Relaxed structures from a DFT study of an adlayer of N(CH3)2 on Al/Sc-terminated Al3Sc(111)

They can include metastable forms and reference structures, such as a clean host or a free molecule. Learned potentials proposed many of the starting structures, and made any amorphous part.

A slab (Al48C12H36N6Sc16), relaxed in rev-vdW-DF2 with the first 32 atoms held:
118
Lattice="11.5808 0 0 -5.7904 10.0292 0 0 0 25" pbc="T T F"
Sc 0 0 6
Al 2.895 0 6
Sc 5.79 0 6
Al 8.686 0 6
Al -1.448 2.507 6
Al 1.448 2.507 6
Al 4.343 2.507 6
Al 7.238 2.507 6
Sc -2.895 5.015 6
Al 0 5.015 6
Sc 2.895 5.015 6
Al 5.79 5.015 6
Al -4.343 7.522 6
Al -1.448 7.522 6
Al 1.448 7.522 6
Al 4.343 7.522 6
Al 1.448 0.836 8.364
Al 4.343 0.836 8.364
Al 7.238 0.836 8.364
Al 10.133 0.836 8.364
Sc 0 3.343 8.364
Al 2.895 3.343 8.364
Sc 5.79 3.343 8.364
Al 8.686 3.343 8.364
Al -1.448 5.85 8.364
Al 1.448 5.85 8.364
Al 4.343 5.85 8.364
Al 7.238 5.85 8.364
Sc -2.895 8.358 8.364
Al 0 8.358 8.364
Sc 2.895 8.358 8.364
Al 5.79 8.358 8.364
Al 0.032 1.662 10.694
Sc 8.727 1.713 10.711
Al 1.453 4.197 10.726
Al 4.381 4.188 10.722
Sc 0.042 6.728 10.71
Al 2.927 6.676 10.694
Al -4.305 9.202 10.722
Al 4.348 9.211 10.726
Sc 2.942 1.717 10.819
Al 5.814 1.654 10.776
Al 7.28 4.209 10.778
Al -2.872 6.668 10.776
Sc 5.837 6.732 10.818
Al -1.406 9.223 10.777
Al -1.413 4.186 10.858
Al 1.482 9.2 10.858
Al 8.751 0.015 13.014
Al 1.266 2.496 12.985
Al 7.098 2.454 12.979
Al 5.766 4.866 12.981
Al 0.065 5.029 13.014
Al -1.587 7.468 12.978
Al 4.16 7.511 12.985
Al -2.92 9.878 12.98
Sc 2.895 4.907 13.148
Sc 5.791 9.921 13.149
Al -1.379 2.453 13.343
Al 1.515 7.468 13.343
Sc 8.68 4.933 13.549
Sc -0.006 9.948 13.548
Al 4.325 2.498 13.934
Al 7.222 7.511 13.934
N 9.558 3.293 15.029
N 0.871 8.308 15.029
N 3.294 3.777 15.112
N 6.187 8.787 15.11
H 1.74 0.381 15.301
N 5.021 1.22 15.315
H 8.119 1.752 15.273
H 4.655 5.384 15.308
N 7.922 6.236 15.318
H -0.571 6.77 15.273
H -0.386 4.608 15.409
H -2.132 9.642 15.45
H 2.51 9.62 15.411
H 1.709 2.402 15.478
H 6.573 4.616 15.453
H 4.61 7.403 15.476
H 6.336 2.805 15.792
H -2.353 7.828 15.793
C 8.891 2.278 15.851
C -1.047 3.904 15.937
C 3.887 4.864 15.894
C 0.202 7.294 15.851
C 1.849 8.915 15.937
C -4.81 9.881 15.89
C 2.287 3.183 15.993
C 5.185 8.185 15.992
C 4.22 0.287 16.108
C 7.128 5.297 16.111
H 0.199 0.586 16.175
H 9.619 1.523 16.217
H 3.113 5.607 16.177
H 0.928 6.537 16.216
C 5.753 2.028 16.294
H 1.576 3.953 16.335
C -2.933 7.05 16.296
H 4.469 8.951 16.336
H -0.408 3.133 16.409
H 2.486 8.142 16.408
H 8.418 2.729 16.742
H -0.269 7.747 16.742
H 3.502 0.8 16.774
H -1.559 4.446 16.755
H 4.353 4.508 16.835
H 7.789 4.69 16.757
H 6.405 5.803 16.776
H -4.337 9.531 16.829
H 1.338 9.457 16.756
H -0.914 9.703 16.753
H 6.448 1.412 16.893
H 2.749 2.743 16.9
H -2.236 6.438 16.897
H 5.65 7.747 16.898
H 5.057 2.513 17.007
H -3.632 7.532 17.007

A slab (Al48C12H36N6Sc16), relaxed in rev-vdW-DF2 with the first 32 atoms held:
118
Lattice="11.5808 0 0 -5.7904 10.0292 0 0 0 25" pbc="T T F"
Sc 0 0 6
Al 2.895 0 6
Sc 5.79 0 6
Al 8.686 0 6
Al -1.448 2.507 6
Al 1.448 2.507 6
Al 4.343 2.507 6
Al 7.238 2.507 6
Sc -2.895 5.015 6
Al 0 5.015 6
Sc 2.895 5.015 6
Al 5.79 5.015 6
Al -4.343 7.522 6
Al -1.448 7.522 6
Al 1.448 7.522 6
Al 4.343 7.522 6
Al 1.448 0.836 8.364
Al 4.343 0.836 8.364
Al 7.238 0.836 8.364
Al 10.133 0.836 8.364
Sc 0 3.343 8.364
Al 2.895 3.343 8.364
Sc 5.79 3.343 8.364
Al 8.686 3.343 8.364
Al -1.448 5.85 8.364
Al 1.448 5.85 8.364
Al 4.343 5.85 8.364
Al 7.238 5.85 8.364
Sc -2.895 8.358 8.364
Al 0 8.358 8.364
Sc 2.895 8.358 8.364
Al 5.79 8.358 8.364
Sc 8.614 1.734 10.692
Al -1.499 4.199 10.726
Al 1.457 4.191 10.728
Sc 5.719 6.749 10.692
Al -4.394 9.213 10.727
Al -1.438 9.206 10.728
Al -0.003 1.676 10.794
Sc 2.87 1.669 10.772
Al 5.739 1.706 10.784
Al 4.297 4.217 10.774
Al 7.188 4.22 10.839
Al -2.899 6.69 10.794
Sc -0.025 6.684 10.772
Al 2.844 6.721 10.784
Al 1.402 9.232 10.774
Al 4.292 9.235 10.839
Al -1.399 2.521 12.906
Al -4.294 7.535 12.906
Al 8.612 0.073 12.976
Al 0.042 4.819 12.957
Al 5.717 5.088 12.976
Al -2.853 9.833 12.957
Al 4.377 2.609 13.092
Al 1.482 7.623 13.092
Al 7.109 2.623 13.331
Al 4.213 7.637 13.331
Sc 0.019 0.011 13.431
Al 1.524 2.474 13.363
Sc -2.876 5.026 13.432
Al -1.371 7.488 13.363
Sc 5.771 0.041 13.472
Sc 2.876 5.055 13.471
N 0.937 1.509 14.998
N 7.868 3.457 14.966
N -1.958 6.524 14.998
N 4.973 8.471 14.966
H 9.291 1.902 15.221
H 6.397 6.917 15.221
H 2.616 0.21 15.289
H -0.279 5.225 15.289
H -0.487 3.043 15.351
H 6.28 4.832 15.354
H -3.381 8.059 15.351
H 3.385 9.846 15.354
N 5.852 0.034 15.545
N 2.956 5.048 15.545
H 4.475 1.596 15.809
C 8.584 2.497 15.816
H 4.355 3.505 15.783
H 1.581 6.612 15.809
C 5.689 7.512 15.815
H 1.462 8.521 15.784
C 1.864 0.771 15.867
C 0.225 2.424 15.906
C 7.008 4.208 15.893
C -1.031 5.786 15.867
C -2.669 7.439 15.906
C 4.114 9.223 15.893
H 7.876 1.798 16.3
H 4.982 6.813 16.3
C 5.083 0.906 16.403
H 0.938 3.1 16.417
C 3.731 4.169 16.388
C 2.189 5.921 16.403
H -1.956 8.115 16.417
C 0.837 9.185 16.389
H 1.315 0.049 16.502
H 2.406 1.454 16.542
H 7.617 4.864 16.544
H -1.58 5.064 16.503
H -0.488 6.469 16.541
H 4.722 9.879 16.544
H 9.151 3.014 16.61
H 6.44 3.528 16.55
H 6.257 8.029 16.61
H 3.546 8.543 16.551
H -0.326 1.865 16.684
H -3.221 6.88 16.685
H 3.08 3.543 17.04
H 0.188 8.558 17.041
H 4.403 0.331 17.071
H 5.737 1.505 17.075
H 4.394 4.738 17.078
H 1.509 5.348 17.072
H 2.844 6.52 17.074
H 1.5 9.754 17.079

A slab (Al48C12H36N6Sc16), relaxed in rev-vdW-DF2 with the first 32 atoms held:
118
Lattice="11.5808 0 0 -5.7904 10.0292 0 0 0 25" pbc="T T F"
Sc 0 0 6
Al 2.895 0 6
Sc 5.79 0 6
Al 8.686 0 6
Al -1.448 2.507 6
Al 1.448 2.507 6
Al 4.343 2.507 6
Al 7.238 2.507 6
Sc -2.895 5.015 6
Al 0 5.015 6
Sc 2.895 5.015 6
Al 5.79 5.015 6
Al -4.343 7.522 6
Al -1.448 7.522 6
Al 1.448 7.522 6
Al 4.343 7.522 6
Al 1.448 0.836 8.364
Al 4.343 0.836 8.364
Al 7.238 0.836 8.364
Al 10.133 0.836 8.364
Sc 0 3.343 8.364
Al 2.895 3.343 8.364
Sc 5.79 3.343 8.364
Al 8.686 3.343 8.364
Al -1.448 5.85 8.364
Al 1.448 5.85 8.364
Al 4.343 5.85 8.364
Al 7.238 5.85 8.364
Sc -2.895 8.358 8.364
Al 0 8.358 8.364
Sc 2.895 8.358 8.364
Al 5.79 8.358 8.364
Sc 8.77 1.719 10.681
Al 1.456 4.199 10.743
Al 4.321 4.186 10.678
Al 7.28 4.169 10.738
Sc 0.05 6.747 10.684
Al 2.919 6.736 10.725
Al -4.361 9.194 10.741
Al 0.055 1.679 10.77
Sc 2.926 1.688 10.808
Al 5.804 1.678 10.802
Al -1.411 4.207 10.835
Al -2.915 6.685 10.816
Sc 5.793 6.66 10.8
Al -1.409 9.236 10.775
Al 1.478 9.236 10.841
Al 4.381 9.221 10.784
Al 7.184 2.439 12.943
Al -1.508 7.508 12.918
Al 8.703 0.042 12.986
Al 5.683 4.705 12.951
Al 0.047 5.084 12.989
Al -2.989 9.8 13.005
Al 1.385 2.553 13.086
Sc 2.858 5.041 13.145
Al 4.228 7.571 13.074
Al -1.329 2.581 13.313
Sc 8.663 4.974 13.42
Al 7.158 7.421 13.378
Al 1.515 7.593 13.364
Sc 5.779 9.983 13.476
Sc 5.699 0.024 13.568
Al 4.021 2.831 14.152
N 9.532 3.407 14.976
N 7.841 6.467 15.008
N 0.786 8.457 15.023
H 8.11 1.855 15.244
N 4.792 1.439 15.266
N 3.198 4.221 15.329
H -0.441 4.762 15.341
H 6.529 4.822 15.324
H -0.663 6.92 15.259
H 4.654 5.747 15.399
H -2.449 8.111 15.355
H 2.464 9.729 15.423
H 3.098 0.166 15.485
N 5.668 9.706 15.536
H 6.302 2.868 15.682
H 1.452 3.095 15.701
H 1.168 1.307 15.818
C 8.844 2.428 15.828
H 4.436 8.014 15.764
C -1.156 4.131 15.89
C 7.085 5.579 15.896
C -3.097 7.428 15.914
C 0.077 7.475 15.851
C 1.768 9.053 15.941
C 3.882 0.633 16.098
C 3.923 5.261 16.053
C 5.662 2.158 16.217
C 2.123 3.79 16.217
H 9.561 1.708 16.265
H 0.787 6.74 16.283
C 0.584 0.591 16.406
H 3.219 6.045 16.399
H -3.854 8.032 16.447
H 2.369 8.266 16.431
C 4.993 8.74 16.37
H -0.572 3.432 16.517
H 1.516 4.654 16.546
H 6.368 6.136 16.524
H -1.733 4.78 16.577
H 7.772 5.052 16.584
H -1.352 9.864 16.621
H 8.315 2.926 16.661
H -2.49 6.905 16.675
H -0.443 7.961 16.697
H 1.258 9.616 16.745
H 6.311 1.466 16.78
H 3.389 1.249 16.872
H 5.058 2.716 16.958
H 4.449 4.876 16.954
H 5.709 8.181 17.014
H 1.28 0.06 17.091
H -0.11 1.167 17.06
H 2.511 3.301 17.137
H 4.283 9.232 17.07

A slab (Al48C14H42N7Sc16), relaxed in rev-vdW-DF2 with the first 32 atoms held:
127
Lattice="11.5808 0 0 -5.7904 10.0292 0 0 0 25" pbc="T T F"
Sc 0 0 6
Al 2.895 0 6
Sc 5.79 0 6
Al 8.686 0 6
Al -1.448 2.507 6
Al 1.448 2.507 6
Al 4.343 2.507 6
Al 7.238 2.507 6
Sc -2.895 5.015 6
Al 0 5.015 6
Sc 2.895 5.015 6
Al 5.79 5.015 6
Al -4.343 7.522 6
Al -1.448 7.522 6
Al 1.448 7.522 6
Al 4.343 7.522 6
Al 1.448 0.836 8.364
Al 4.343 0.836 8.364
Al 7.238 0.836 8.364
Al 10.133 0.836 8.364
Sc 0 3.343 8.364
Al 2.895 3.343 8.364
Sc 5.79 3.343 8.364
Al 8.686 3.343 8.364
Al -1.448 5.85 8.364
Al 1.448 5.85 8.364
Al 4.343 5.85 8.364
Al 7.238 5.85 8.364
Sc -2.895 8.358 8.364
Al 0 8.358 8.364
Sc 2.895 8.358 8.364
Al 5.79 8.358 8.364
Sc 2.955 1.676 10.713
Sc 8.745 1.718 10.652
Al 7.302 4.213 10.741
Sc 0.047 6.727 10.734
Al -4.375 9.206 10.715
Al -1.442 4.24 10.779
Al 1.475 4.197 10.823
Al 4.324 4.217 10.76
Al -2.925 6.649 10.756
Al 2.933 6.722 10.803
Sc 5.783 6.684 10.768
Al -1.428 9.204 10.784
Al 1.472 9.239 10.839
Al 4.394 9.225 10.76
Al 0.033 1.667 10.879
Al 5.823 1.734 10.902
Al 8.816 0.066 12.931
Al -1.651 7.46 12.932
Al 7.426 2.699 13.008
Al 5.8 4.859 13.007
Al -3.213 9.97 12.992
Al 1.469 2.5 13.062
Al -0.145 5.062 13.086
Al 4.353 7.772 13.15
Al 1.534 7.632 13.218
Al 4.28 2.517 13.322
Al -1.437 2.689 13.286
Al 7.117 7.618 13.339
Sc 5.737 0.013 13.387
Sc 2.886 5.077 13.514
Sc -2.93 5.127 14.637
Sc -0.108 0.25 14.778
N 0.599 8.404 14.821
N 4.877 1.506 14.943
H 7.312 0.279 15.077
N -1.175 2.102 15.138
N 7.435 6.888 15.148
H -0.693 6.773 15.193
H 3.075 0.403 15.293
H 6.486 2.852 15.273
H -2.468 8.14 15.444
H 0.169 3.713 15.507
H 5.733 5.633 15.49
H 8.349 2.123 15.639
N 2.889 5.182 15.598
C 1.351 9.355 15.628
H 0.89 2.131 15.675
C 0.013 7.422 15.736
C 3.948 0.799 15.837
C 5.713 2.314 15.842
C -0.061 2.692 15.859
H 2.577 3.12 15.87
C 6.225 6.534 15.9
H 3.31 7.215 15.863
H 5.487 7.348 15.851
H 2.359 8.99 15.882
H 9.18 0.599 16.013
C 9.294 1.693 15.997
C -3.332 7.767 16.008
H 0.779 6.771 16.178
H -3.929 8.629 16.341
H -1.348 9.979 16.348
H 5.11 3.067 16.377
C 2.676 4.04 16.46
C 3.158 6.307 16.46
H 3.579 1.471 16.629
H 6.214 1.689 16.603
N -2.583 4.716 16.615
H -0.536 7.92 16.554
H 0.818 9.592 16.565
H -0.552 5.271 16.846
H 4.109 8.738 16.825
N -5.712 9.911 16.794
H -0.231 2.688 16.942
H 6.988 4.117 16.932
H -2.971 7.213 16.891
H 9.457 2.017 17.034
H 6.463 6.354 16.959
H 1.77 4.159 17.094
H 4.06 6.137 17.085
H 3.52 3.906 17.173
H 2.336 6.494 17.187
H 1.764 1.062 17.303
C -1.444 5.053 17.444
C 7.914 4.307 17.487
C 4.86 9.157 17.509
C 1.009 0.417 17.767
H 8.161 3.378 18.049
H -1.182 4.221 18.135
H -1.647 5.933 18.096
H 5.294 8.303 18.071
H 4.321 9.789 18.249
H 7.686 5.077 18.258
H -4.24 9.638 18.308
H 0.489 1.017 18.546

A slab (Al48C14H42N7Sc16), relaxed in rev-vdW-DF2 with the first 32 atoms held:
127
Lattice="11.5808 0 0 -5.7904 10.0292 0 0 0 25" pbc="T T F"
Sc 0 0 6
Al 2.895 0 6
Sc 5.79 0 6
Al 8.686 0 6
Al -1.448 2.507 6
Al 1.448 2.507 6
Al 4.343 2.507 6
Al 7.238 2.507 6
Sc -2.895 5.015 6
Al 0 5.015 6
Sc 2.895 5.015 6
Al 5.79 5.015 6
Al -4.343 7.522 6
Al -1.448 7.522 6
Al 1.448 7.522 6
Al 4.343 7.522 6
Al 1.448 0.836 8.364
Al 4.343 0.836 8.364
Al 7.238 0.836 8.364
Al 10.133 0.836 8.364
Sc 0 3.343 8.364
Al 2.895 3.343 8.364
Sc 5.79 3.343 8.364
Al 8.686 3.343 8.364
Al -1.448 5.85 8.364
Al 1.448 5.85 8.364
Al 4.343 5.85 8.364
Al 7.238 5.85 8.364
Sc -2.895 8.358 8.364
Al 0 8.358 8.364
Sc 2.895 8.358 8.364
Al 5.79 8.358 8.364
Al -0.022 1.653 10.747
Sc 2.936 1.713 10.727
Sc 8.682 1.671 10.746
Al -1.486 4.203 10.703
Al 7.301 4.204 10.74
Sc 0.057 6.7 10.723
Sc 5.849 6.728 10.664
Al 1.436 9.23 10.737
Al 4.405 9.232 10.708
Al 5.821 1.692 10.82
Al 1.459 4.187 10.791
Al 4.371 4.208 10.837
Al -1.422 9.219 10.848
Al -4.334 9.251 10.842
Al -2.868 6.675 10.872
Al 2.947 6.749 10.907
Al 5.95 5.057 12.909
Al 1.26 2.353 12.953
Al -0.264 4.911 12.975
Al 4.619 7.847 12.993
Al 2.92 9.893 12.96
Al 7.237 2.686 13.121
Al -1.429 7.472 13.059
Al 2.766 0.056 13.187
Al 4.372 2.507 13.248
Al 1.517 7.553 13.232
Al 10.038 2.573 13.29
Sc 2.899 4.983 13.368
Al -4.288 7.675 13.364
Sc 5.799 -0.001 13.566
Sc 8.622 5.102 14.625
Sc 11.482 0.168 14.785
N 1.901 6.414 14.822
N 3.869 3.583 14.868
H 4.018 6.338 14.988
N 10.272 1.944 15.131
H 1.752 3.626 15.066
H -0.122 5.966 15.237
N -3.98 6.968 15.178
H 5.903 3.901 15.322
H 8.22 1.424 15.379
H 5.769 5.982 15.405
H 9.328 0.075 15.548
C 2.655 3.295 15.621
C 3.129 6.663 15.572
H -2.029 7.708 15.638
H -0.345 3.738 15.715
N -0.006 9.921 15.655
H 3.805 0.589 15.835
C 9.226 1.173 15.767
H 2.519 2.217 15.805
C 4.963 3.672 15.838
C 0.805 6.219 15.776
H 3.31 7.73 15.785
H -3.339 8.852 15.926
C 6.42 6.644 15.984
C -3.073 7.789 15.99
C -0.464 2.702 16.059
H 1.897 9.108 16.051
H 0.54 2.258 16.154
H 5.861 7.551 16.255
H 5.101 2.724 16.379
H 0.606 7.123 16.369
C 4.642 0.254 16.465
H 7.386 3.079 16.549
H 1.03 5.394 16.476
H 3.137 6.106 16.526
H 2.659 3.816 16.597
H 4.763 4.46 16.586
N 8.838 4.618 16.601
C 1.038 9.537 16.578
N 5.885 9.806 16.8
H 1.991 0.717 16.9
H 9.245 1.275 16.858
H 6.716 6.115 16.907
H -3.119 7.481 17.045
H -0.903 2.713 17.065
H -1.494 9.432 17.089
H 7.175 0.369 17.19
H 4.883 1.065 17.189
H -1.279 6.044 17.168
C 7.95 3.688 17.268
H 0.677 8.786 17.315
H 4.041 8.847 17.251
C 1.222 0.284 17.556
C -1.926 5.272 17.602
C 4.943 9.235 17.743
H 8.508 2.987 17.928
H 7.218 4.205 17.93
H -1.271 4.548 18.137
H -4.069 9.515 18.146
H 0.916 1.074 18.278
H 5.393 8.392 18.312
H -2.544 5.76 18.389
H 4.613 9.981 18.501

A slab (Al48C14H42N7Sc16), relaxed in rev-vdW-DF2 with the first 32 atoms held:
127
Lattice="11.5808 0 0 -5.7904 10.0292 0 0 0 25" pbc="T T F"
Sc 0 0 6
Al 2.895 0 6
Sc 5.79 0 6
Al 8.686 0 6
Al -1.448 2.507 6
Al 1.448 2.507 6
Al 4.343 2.507 6
Al 7.238 2.507 6
Sc -2.895 5.015 6
Al 0 5.015 6
Sc 2.895 5.015 6
Al 5.79 5.015 6
Al -4.343 7.522 6
Al -1.448 7.522 6
Al 1.448 7.522 6
Al 4.343 7.522 6
Al 1.448 0.836 8.364
Al 4.343 0.836 8.364
Al 7.238 0.836 8.364
Al 10.133 0.836 8.364
Sc 0 3.343 8.364
Al 2.895 3.343 8.364
Sc 5.79 3.343 8.364
Al 8.686 3.343 8.364
Al -1.448 5.85 8.364
Al 1.448 5.85 8.364
Al 4.343 5.85 8.364
Al 7.238 5.85 8.364
Sc -2.895 8.358 8.364
Al 0 8.358 8.364
Sc 2.895 8.358 8.364
Al 5.79 8.358 8.364
Al -2.873 6.642 10.647
Al 0.007 1.637 10.743
Sc 8.712 1.714 10.651
Sc 0.05 6.714 10.733
Sc 5.745 6.701 10.715
Al -1.416 9.19 10.701
Al 5.813 1.702 10.796
Al -1.441 4.193 10.823
Al 1.443 4.201 10.792
Al 4.338 4.19 10.806
Al 7.267 4.221 10.758
Al 2.898 6.641 10.759
Al -4.287 9.148 10.841
Al 1.484 9.206 10.784
Al 4.398 9.214 10.808
Sc 2.913 1.66 10.905
Al 8.753 0.063 12.899
Al 7.42 7.166 12.9
Al -1.595 7.365 12.931
Al 1.224 2.603 12.987
Al 7.257 2.604 12.967
Al 5.845 4.97 13.047
Al -0.189 5.001 13.104
Al 1.488 7.555 13.222
Al -2.846 9.871 13.227
Sc 0.021 9.941 13.225
Al 4.405 2.588 13.31
Al 4.2 7.617 13.253
Al 10.112 2.469 13.445
Sc -5.643 9.845 13.401
Sc 2.821 5.07 13.567
Sc 8.685 4.854 14.774
N 5.19 8.203 14.842
N 0.756 8.416 14.834
N -3.748 9.873 14.977
H 4.573 0.213 15.066
H 10.5 0.238 15.213
H 6.257 0.915 15.186
H 1.285 1.792 15.235
N 4.667 2.313 15.175
H -0.905 7.114 15.172
H 2.438 9.642 15.208
N 9.603 2.911 15.333
H 1.798 3.545 15.387
H 5.369 6.154 15.374
H 6.915 7.012 15.367
H -2.956 7.938 15.432
C 5.188 1.031 15.513
H 7.908 1.671 15.493
N 2.821 5.363 15.635
C 5.844 7.121 15.591
C -0.056 7.571 15.706
C 1.86 1.043 15.795
H 6.383 3.417 15.784
H -0.275 4.079 15.759
C 1.738 8.998 15.752
C 4.934 9.311 15.757
H 4.823 4.279 15.853
C -3.237 8.876 15.926
C 5.297 3.302 16.009
H 2.815 1.502 16.094
C 8.695 2.085 16.13
H 0.555 6.745 16.119
C -0.869 3.277 16.217
C 2.202 4.18 16.191
H 2.304 8.212 16.261
H -0.203 2.42 16.412
H 4.055 9.16 16.402
H 5.793 9.483 16.415
H 3.685 7.093 16.47
H -0.466 8.155 16.548
H -2.349 9.265 16.458
H 1.249 9.601 16.538
H 5.202 0.838 16.606
H 9.232 1.256 16.625
H 1.288 0.812 16.714
N -3.074 5.465 16.729
H 5.758 7.296 16.672
H -3.978 8.645 16.711
H 2.914 3.562 16.775
C 3.232 6.151 16.772
H 8.223 2.686 16.931
H 1.367 4.444 16.873
H 6.44 5.09 17.048
H -1.017 5.896 17.04
H 5.223 3.023 17.082
H -1.251 3.625 17.188
H 3.969 5.603 17.404
H 2.374 6.371 17.444
C 7.349 5.347 17.596
C -1.979 5.936 17.558
H -2.144 6.982 17.898
H 7.152 6.295 18.142
H 7.504 4.569 18.378
H -1.875 5.323 18.481

A slab (Al48C14H42N7Sc16), relaxed in rev-vdW-DF2 with the first 32 atoms held:
127
Lattice="11.5808 0 0 -5.7904 10.0292 0 0 0 25" pbc="T T F"
Sc 0 0 6
Al 2.895 0 6
Sc 5.79 0 6
Al 8.686 0 6
Al -1.448 2.507 6
Al 1.448 2.507 6
Al 4.343 2.507 6
Al 7.238 2.507 6
Sc -2.895 5.015 6
Al 0 5.015 6
Sc 2.895 5.015 6
Al 5.79 5.015 6
Al -4.343 7.522 6
Al -1.448 7.522 6
Al 1.448 7.522 6
Al 4.343 7.522 6
Al 1.448 0.836 8.364
Al 4.343 0.836 8.364
Al 7.238 0.836 8.364
Al 10.133 0.836 8.364
Sc 0 3.343 8.364
Al 2.895 3.343 8.364
Sc 5.79 3.343 8.364
Al 8.686 3.343 8.364
Al -1.448 5.85 8.364
Al 1.448 5.85 8.364
Al 4.343 5.85 8.364
Al 7.238 5.85 8.364
Sc -2.895 8.358 8.364
Al 0 8.358 8.364
Sc 2.895 8.358 8.364
Al 5.79 8.358 8.364
Sc 8.726 1.695 10.617
Al 7.273 4.225 10.707
Al -2.899 6.65 10.654
Sc 0.034 6.711 10.697
Al 2.873 6.658 10.729
Al -1.412 9.197 10.722
Al 0.008 1.623 10.75
Al -1.453 4.196 10.847
Al 1.464 4.201 10.778
Al 4.347 4.185 10.753
Sc 5.72 6.689 10.754
Al -4.314 9.145 10.844
Al 1.448 9.212 10.808
Al 4.367 9.207 10.827
Sc 2.946 1.661 10.913
Al 5.838 1.733 10.869
Al 8.705 0.101 12.918
Al 7.404 7.157 12.948
Al -1.608 7.344 12.91
Al 1.284 2.586 12.976
Al 7.554 2.799 12.953
Al 5.872 4.931 13.071
Al -0.11 5.044 13.066
Al -2.947 9.831 13.206
Sc 5.793 0.008 13.336
Al 4.556 2.546 13.339
Al 1.378 7.535 13.272
Al 4.068 7.609 13.26
Sc 2.875 4.969 13.374
Sc 5.837 9.807 13.391
Al -1.333 2.55 13.565
Sc -2.706 4.894 14.802
N 5.339 1.552 14.943
N 4.994 8.14 14.886
N 0.576 8.447 14.896
N -4.018 9.905 14.903
H 10.116 0.098 15.21
H 2.008 1.992 15.225
H -1.382 7.647 15.238
H -1.692 9.901 15.237
H 6.851 2.99 15.319
H 2.192 9.746 15.269
H -3.468 7.91 15.398
N -1.484 3.108 15.479
H 0.385 4.146 15.512
N 2.84 4.865 15.466
H 4.794 6.107 15.527
H 6.472 6.694 15.477
C 1.466 1.119 15.63
H 0.397 1.38 15.582
H 1.859 6.68 15.643
C 5.436 6.989 15.695
C -0.387 7.694 15.711
C 4.534 0.7 15.811
H 3.817 3.058 15.798
C 1.526 9.068 15.821
C 4.655 9.234 15.785
H 8.66 1.623 15.881
C 6.191 2.298 15.863
H -0.07 6.655 15.895
C -3.714 8.86 15.891
C -0.359 3.72 16.203
H 3.715 1.238 16.308
C 2.29 5.912 16.284
C 9.378 2.248 16.421
C 3.363 3.874 16.363
H 2.15 8.334 16.353
H 5.503 9.526 16.419
H 6.814 1.613 16.455
H 6.465 4.738 16.507
H 3.828 8.999 16.471
H -2.862 9.139 16.536
H 5.148 0.269 16.615
H 5.595 2.879 16.582
H -4.549 8.665 16.575
H 1.011 9.652 16.599
H 1.728 1.031 16.701
N -3.145 5.484 16.719
H -0.527 8.18 16.691
H 0.157 2.974 16.836
H 5.385 7.238 16.767
H -0.708 4.506 16.892
H 3.068 6.386 16.928
H 10.079 1.585 16.965
H 2.573 3.45 17.025
H 4.128 4.305 17.049
H 1.508 5.54 16.983
H 8.834 2.835 17.184
C 7.173 5.05 17.285
H -1.364 6.367 17.472
C -2.371 6.078 17.791
H 6.683 5.864 17.86
H 7.298 4.201 17.995
H -2.869 6.986 18.197
H -2.255 5.376 18.647
